Relaxed crystal structures

K2Zn2W3O12 (P1), relaxed in r2SCAN:
{"group": "P1", "cell": {"a": 5.668, "b": 5.617, "c": 11.442, "alpha": 76.08, "beta": 103.51, "gamma": 119.64}, "sites": [["K", "1a", 0.75, 0.23, 0.293], ["K", "1a", 0.8443, 0.0619, 0.6921], ["Zn", "1a", -0.0304, -0.0155, 0.0011], ["Zn", "1a", 0.4638, 0.487, 0.4912], ["W", "1a", 0.5751, 0.3608, 0.8366], ["W", "1a", 0.3554, 0.6126, 0.1498], ["W", "1a", 0.1428, 0.8113, 0.5354], ["O", "1a", 0.0884, 0.3011, 0.0995], ["O", "1a", 0.684, 0.6914, 0.1215], ["O", "1a", 0.2838, 0.8971, 0.0975], ["O", "1a", 0.807, 0.6701, 0.8967], ["O", "1a", 0.2454, 0.2385, 0.8755], ["O", "1a", 0.6934, 0.1108, 0.8917], ["O", "1a", 0.3657, 0.554, 0.3111], ["O", "1a", 0.5628, 0.4416, 0.673], ["O", "1a", 0.2001, 0.8066, 0.6912], ["O", "1a", 0.4282, 0.1166, 0.4754], ["O", "1a", 0.8291, 0.8318, 0.476], ["O", "1a", 0.1198, 0.5005, 0.5047]]}

K2Zn2W3O12 (C2), relaxed in r2SCAN:
{"group": "C2", "cell": {"a": 9.915, "b": 9.071, "c": 8.353, "beta": 97.47}, "sites": [["K", "4c", 0.2461, 0, 0.3601], ["Zn", "4c", 0.2091, 0.8184, 0.8809], ["W", "2a", 0, 0.0777, 0], ["W", "4c", 0.1123, 0.6556, 0.2333], ["O", "4c", 0.0597, 0.9683, 0.8477], ["O", "4c", 0.0706, 0.656, 0.8057], ["O", "4c", 0.1341, 0.1821, 0.107], ["O", "4c", 0.1627, 0.7091, 0.4341], ["O", "4c", 0.1733, 0.4736, 0.209], ["O", "4c", 0.1901, 0.7899, 0.1167]]}

Na2Zn2W3O12 (P1), relaxed in r2SCAN:
{"group": "P1", "cell": {"a": 6.979, "b": 6.61, "c": 6.486, "alpha": 77.14, "beta": 80.19, "gamma": 80.56}, "sites": [["Na", "1a", 0.41, 0.57, 0.53], ["Na", "1a", 0.9237, 0.1159, -0.2166], ["Zn", "1a", 0.1175, -0.0636, 0.3534], ["Zn", "1a", 0.7104, 0.5335, 0.9735], ["W", "1a", 0.1825, 0.7009, -0.0488], ["W", "1a", -0.0763, 0.4898, 0.3993], ["W", "1a", 0.6525, -0.0475, 0.1925], ["O", "1a", 0.1625, 0.5993, 0.324], ["O", "1a", 0.1421, -0.0495, 1.0305], ["O", "1a", 0.6871, 0.2161, 0.0923], ["O", "1a", 0.1348, 0.7937, 0.684], ["O", "1a", 0.7017, -0.143, 0.9494], ["O", "1a", 0.6838, 0.5469, 0.3014], ["O", "1a", 0.4291, 0.5761, 0.9121], ["O", "1a", 0.8462, 0.4804, 0.678], ["O", "1a", 0.8386, 0.8499, 0.3678], ["O", "1a", 0, 0.5189, 0.0446], ["O", "1a", 0.0004, 0.2157, 0.4183], ["O", "1a", 0.4106, -0.0654, 0.3318]]}

Li2Zn2W3O12 (P1), relaxed in r2SCAN:
{"group": "P1", "cell": {"a": 6.895, "b": 6.584, "c": 6.515, "alpha": 73.52, "beta": 77.38, "gamma": 78.82}, "sites": [["Li", "1a", 0.41, 0.57, 0.53], ["Li", "1a", 0.9467, 0.0812, 0.8693], ["Zn", "1a", 0.122, 0.8995, 0.4252], ["Zn", "1a", 0.7484, 0.4937, 1.0665], ["W", "1a", 0.2093, 0.6576, 1.0268], ["W", "1a", 0.9419, 0.4382, 0.5008], ["W", "1a", 0.6793, 0.9065, 0.2728], ["O", "1a", 0.1832, 0.5485, 0.4137], ["O", "1a", 0.1358, 0.9163, 0.0858], ["O", "1a", 0.7072, 0.177, 0.194], ["O", "1a", 0.1935, 0.7162, 0.7492], ["O", "1a", 0.7612, 0.8329, 1.0204], ["O", "1a", 0.6952, 0.512, 0.4068], ["O", "1a", 0.4653, 0.5581, 1.0295], ["O", "1a", 0.8766, 0.4134, 0.7855], ["O", "1a", 0.8524, 0.7973, 0.4683], ["O", "1a", 0.029, 0.4632, 0.1448], ["O", "1a", 0.0114, 0.1544, 0.5354], ["O", "1a", 0.4201, 0.8861, 0.3768]]}
